Relaxed crystal structures

Co3GaC (Pm-3m), relaxed in r2SCAN:
{"group": "Pm-3m", "cell": {"a": 3.728}, "sites": [["Co", "3c", 0, 0.5, 0.5], ["Ga", "1a", 0, 0, 0], ["C", "1b", 0.5, 0.5, 0.5]]}

Co6Pt2C (Fm-3m), relaxed in r2SCAN:
{"group": "Fm-3m", "cell": {"a": 7.388}, "sites": [["Co", "24e", 0.2595, 0, 0], ["Pt", "8c", 0.25, 0.25, 0.25], ["C", "4a", 0, 0, 0]]}

Co6Pd2C (P4/mmm), relaxed in r2SCAN:
{"group": "P4/mmm", "cell": {"a": 4.105, "c": 6.272}, "sites": [["C", "1a", 0, 0, 0], ["Pd", "2f", 0, 0.5, 0], ["Co", "2g", 0, 0, 0.2908], ["Co", "2h", 0.5, 0.5, 0.2892], ["Co", "2e", 0, 0.5, 0.5]]}

Co6Pd3C (P63/mmc), relaxed in r2SCAN:
{"group": "P6_3/mmc", "cell": {"a": 8.236, "c": 4.139}, "sites": [["Pd", "6h", 0.1283, 0.2566, 0.25], ["Co", "6h", 0.4358, 0.8716, 0.25], ["Co", "6h", 0.7607, 0.5214, 0.25], ["C", "2a", 0, 0, 0]]}

Ca3Co13C2 (P6/mmm), relaxed in r2SCAN:
{"group": "P6/mmm", "cell": {"a": 5.088, "c": 10.225}, "sites": [["Ca", "1a", 0, 0, 0], ["Ca", "2e", 0, 0, 0.3188], ["C", "2c", "1/3", "2/3", 0], ["Co", "4h", "1/3", "2/3", 0.3153], ["Co", "6i", 0.5, 0, 0.1249], ["Co", "3g", 0.5, 0, 0.5]]}

Co6Pd3C (Fmmm), relaxed in r2SCAN:
{"group": "Fmmm", "cell": {"a": 4.152, "b": 12.45, "c": 9.347}, "sites": [["C", "4a", 0, 0, 0], ["Pd", "4b", 0, 0, 0.5], ["Pd", "8h", 0, 0.1697, 0], ["Co", "8i", 0, 0, 0.1923], ["Co", "16m", 0, 0.3313, 0.1871]]}

Co6Ag3C (Fmmm), relaxed in r2SCAN:
{"group": "Fmmm", "cell": {"a": 4.258, "b": 12.747, "c": 9.427}, "sites": [["C", "4a", 0, 0, 0], ["Ag", "4b", 0, 0, 0.5], ["Ag", "8h", 0, 0.1766, 0], ["Co", "8i", 0, 0, 0.1906], ["Co", "16m", 0, 0.3317, 0.195]]}

Co5Ni4C (Immm), relaxed in r2SCAN:
{"group": "Immm", "cell": {"a": 2.569, "b": 7.67, "c": 10.501}, "sites": [["C", "2a", 0, 0, 0], ["Ni", "4h", 0, 0.3239, 0.5], ["Ni", "4i", 0, 0, 0.1756], ["Co", "2c", 0.5, 0.5, 0], ["Co", "8l", 0, 0.3383, 0.1676]]}

Mg2Co6C (Fm-3m), relaxed in r2SCAN:
{"group": "Fm-3m", "cell": {"a": 7.4}, "sites": [["Co", "24e", 0.2577, 0, 0], ["Mg", "8c", 0.25, 0.25, 0.25], ["C", "4a", 0, 0, 0]]}

Mg2Co6C (Fm-3m), relaxed in PBEsol:
{"group": "Fm-3m", "cell": {"a": 7.303}, "sites": [["Co", "24e", 0.2598, 0, 0], ["Mg", "8c", 0.25, 0.25, 0.25], ["C", "4a", 0, 0, 0]]}
